Relaxed point defects in Rb2MgSnTe4 (I-42m)

Each is one defect in a periodic cell, named by the atoms that it adds and removes. Nearby atoms may have rearranged, and its site needn't be the most stable one. Unless it was free, the lattice is the bulk crystal's, which may come from another functional.

In in place of one Sn atom (InMg6Rb12Sn5Te24, charge +1), relaxed in r2SCAN+rVV10:
48
Lattice="-8.8357 8.8357 0 8.8357 8.8357 0 4.4179 4.4179 -10.9843" pbc="T T T"
Rb 4.404 17.658 -10.969
Mg -4.165 13.286 -10.861
Te 6.103 6.242 -9.277
Te 1.558 7.291 -9.196
Te -1.471 10.27 -9.219
Te 7.453 10.376 -9.223
Te 5.959 14.671 -9.174
Te 1.511 16.158 -9.234
Te 2.87 11.766 -9.094
Te 3.432 20.558 -8.359
Rb -0.082 13.263 -7.369
In 4.439 5.42 -7.312
Mg 0.01 8.768 -7.323
Rb 4.427 9.054 -7.327
Sn 4.432 13.235 -7.338
Rb 8.896 13.263 -7.274
Rb 4.449 17.3 -7.328
Mg -0.027 17.598 -7.314
Te -3.472 11.747 -6.204
Te 1.431 10.398 -5.502
Te 5.96 11.764 -5.548
Te 2.88 14.68 -5.539
Te 2.745 6.241 -5.379
Te -1.515 7.315 -5.392
Te -1.545 16.112 -5.384
Te 1.448 19.078 -5.392
Mg 4.16 4.467 -3.754
Rb -4.438 8.807 -3.678
Sn 0.017 8.854 -3.671
Mg 4.399 13.207 -3.658
Rb -0.067 4.328 -3.612
Rb 4.443 8.945 -3.64
Rb 0.064 13.227 -3.627
Sn -0.021 17.594 -3.559
Te -2.929 14.669 -1.963
Te 1.502 7.34 -1.887
Te -1.53 10.349 -1.931
Te -2.906 5.9 -1.842
Te -5.945 11.722 -1.806
Te 1.526 16.093 -1.792
Te 7.365 10.218 -1.684
Te 2.921 11.711 -1.732
Sn -4.387 13.239 -0.063
Sn -4.36 4.391 -0.014
Rb -0.008 4.534 -0.024
Rb -4.361 8.796 -0.031
Mg -0.05 8.823 -0.036
Rb 4.42 8.784 -0.038

In in place of one Sn atom (InMg16Rb32Sn15Te64, charge -1), relaxed in r2SCAN+rVV10:
128
Lattice="-17.6715 0 0 0 -17.6715 0 -8.8357 -8.8357 14.6458" pbc="T T T"
Mg -8.837 -17.67 0.004
Rb -13.287 -17.639 0.004
Rb -17.643 -13.294 0.004
Sn -4.412 -13.263 0.006
Mg -0.001 -8.834 0.003
Sn -13.258 -4.418 0.005
Rb -0.026 -4.388 0.003
Rb -4.383 -0.021 0.004
Mg -17.674 -17.672 0.072
Te -16.142 -16.143 1.847
Te -11.741 -14.752 1.778
Te -2.912 -14.76 1.788
Te -5.922 -11.751 1.783
Te -14.753 -11.741 1.771
Te -11.748 -5.922 1.79
Te -2.921 -5.933 1.775
Te -14.759 -2.914 1.781
Te -5.934 -2.922 1.769
Te -7.323 -16.168 1.877
Te -10.339 -10.339 1.869
Te -1.5 -10.347 1.882
Te -16.17 -7.321 1.877
Te -7.332 -7.332 1.87
Te -10.347 -1.5 1.882
Te -1.528 -1.532 1.854
Mg -4.413 -4.411 3.649
In -17.669 -17.672 3.654
Rb -13.31 -17.677 3.657
Sn -8.831 -17.673 3.661
Rb -4.363 -17.68 3.658
Rb -17.668 -13.302 3.657
Mg -13.265 -13.262 3.652
Rb -8.837 -13.252 3.658
Mg -4.411 -13.263 3.668
Sn -17.669 -8.835 3.662
Rb -13.257 -8.843 3.658
Sn -8.834 -8.839 3.655
Rb -4.414 -8.842 3.657
Rb -17.674 -4.352 3.658
Mg -13.265 -4.41 3.667
Rb -8.835 -4.409 3.658
Te -7.321 -19.172 5.448
Te -10.346 -16.171 5.438
Te -16.171 -10.345 5.448
Te -7.331 -10.337 5.446
Te -19.173 -7.321 5.44
Te -10.338 -7.332 5.438
Te -20.588 -20.585 5.531
Te -11.74 -20.596 5.543
Te -16.14 -19.197 5.462
Te -19.199 -16.135 5.451
Te -14.762 -14.763 5.532
Te -5.934 -14.754 5.543
Te -11.749 -11.75 5.53
Te -20.596 -11.74 5.543
Te -14.755 -5.933 5.542
Te -5.925 -5.923 5.531
Mg -17.673 -17.665 7.233
Rb -17.643 -22.057 7.31
Rb -13.29 -17.694 7.311
Mg -8.837 -17.67 7.32
Rb -22.052 -17.635 7.31
Sn -22.085 -13.262 7.328
Rb -17.701 -13.295 7.311
Sn -13.259 -13.262 7.309
Rb -8.841 -13.259 7.326
Mg -17.673 -8.832 7.321
Rb -13.252 -8.835 7.327
Mg -8.837 -8.833 7.328
Rb -4.419 -8.823 7.327
Sn -13.258 -4.419 7.327
Rb -8.829 -4.425 7.327
Sn -4.413 -4.417 7.31
Te -14.739 -20.599 9.14
Te -5.921 -20.577 9.086
Te -11.755 -14.77 9.093
Te -20.598 -14.741 9.149
Te -14.77 -11.754 9.085
Te -5.929 -11.743 9.098
Te -20.575 -5.918 9.092
Te -11.741 -5.929 9.105
Te -19.173 -19.172 9.184
Te -10.34 -19.178 9.203
Te -16.17 -16.168 9.186
Te -7.329 -16.165 9.198
Te -19.176 -10.34 9.203
Te -10.34 -10.339 9.206
Te -16.163 -7.329 9.198
Te -7.33 -7.328 9.202
Mg -22.076 -22.073 10.965
Rb -17.679 -22.089 10.973
Mg -13.241 -22.104 10.997
Rb -8.839 -22.076 10.987
Rb -22.095 -17.685 10.972
Sn -17.671 -17.673 10.96
Rb -13.25 -17.673 10.973
Sn -8.832 -17.673 10.983
Mg -13.272 -13.268 10.964
Rb -8.83 -13.254 10.989
Mg -22.106 -13.238 10.997
Rb -17.666 -13.243 10.973
Rb -22.081 -8.845 10.988
Sn -17.667 -8.835 10.984
Rb -13.259 -8.837 10.988
Sn -8.831 -8.837 10.995
Te -19.175 -25 12.764
Te -10.335 -25.002 12.763
Te -23.577 -23.578 12.819
Te -25.001 -19.176 12.771
Te -16.167 -19.173 12.757
Te -19.176 -16.166 12.751
Te -10.341 -16.167 12.763
Te -11.767 -11.766 12.815
Te -25.002 -10.337 12.772
Te -16.165 -10.34 12.771
Te -14.759 -23.602 12.871
Te -20.577 -20.579 12.86
Te -11.741 -20.591 12.871
Te -23.603 -14.759 12.87
Te -14.766 -14.766 12.86
Te -20.59 -11.741 12.872
Sn -22.091 -22.095 14.635
Rb -17.663 -22.095 14.635
Rb -22.089 -17.658 14.635
Mg -17.672 -17.668 14.63
Rb -13.256 -17.673 14.636
Rb -17.678 -13.262 14.636
Sn -13.249 -13.253 14.634

One Sn vacancy (Mg8Rb16Sn7Te32), relaxed in r2SCAN+rVV10:
63
Lattice="8.8357 -8.8357 7.3229 17.6715 0 14.6458 -17.6715 17.6715 0" pbc="T T T"
Sn -4.467 4.467 0.006
Sn -13.204 13.204 0.006
Mg -8.836 8.836 0.403
Te -2.94 2.94 1.736
Te -14.732 14.732 1.736
Te -5.958 5.958 1.805
Te -11.714 11.714 1.805
Te 1.007 1.007 1.915
Mg -4.429 4.429 3.64
Mg -13.242 13.242 3.64
Rb 4.215 0 3.661
Rb 0 4.215 3.661
Sn -8.836 8.836 3.661
Te -7.255 7.255 5.289
Te -10.417 10.417 5.289
Te 1.007 -1.007 5.408
Te -1.007 1.007 5.408
Te 5.861 -2.865 5.535
Te -2.865 5.861 5.535
Te -5.958 11.714 5.517
Te 2.94 2.94 5.587
Mg -8.836 8.836 6.92
Rb 8.812 -4.484 7.317
Rb 4.352 0.024 7.329
Mg 8.836 0 7.323
Rb 0.024 4.352 7.329
Rb -4.484 8.812 7.317
Mg 0 8.836 7.323
Sn -4.467 13.204 7.316
Te 5.97 2.974 9.111
Te 2.974 5.97 9.111
Te -2.974 11.701 9.111
Te -5.97 14.697 9.111
Te 7.35 -1.53 9.206
Te -1.53 7.35 9.206
Te 1.581 1.581 9.357
Mg 13.265 -4.407 11.006
Rb 4.516 0 10.984
Sn 8.836 0 10.984
Rb 13.155 0 10.984
Mg 4.407 4.407 11.006
Rb 0 4.516 10.984
Sn 0 8.836 10.984
Rb 0 13.155 10.984
Te 14.794 -2.878 12.84
Te 10.322 -1.53 12.762
Te 7.35 1.53 12.762
Te 1.53 7.35 12.762
Te -1.53 10.322 12.762
Te 11.701 2.974 12.858
Te 5.896 5.896 12.91
Te 2.974 11.701 12.858
Sn 13.303 -4.369 14.639
Rb 13.319 0.024 14.639
Rb 0.024 13.319 14.639
Rb 8.812 4.484 14.652
Rb 4.484 8.812 14.652
Te 19.157 -7.306 16.529
Te 10.365 1.486 16.529
Te 16.664 -1.007 16.561
Te 7.255 7.255 16.68
Rb 17.671 -4.215 18.307
Rb 13.456 0 18.307
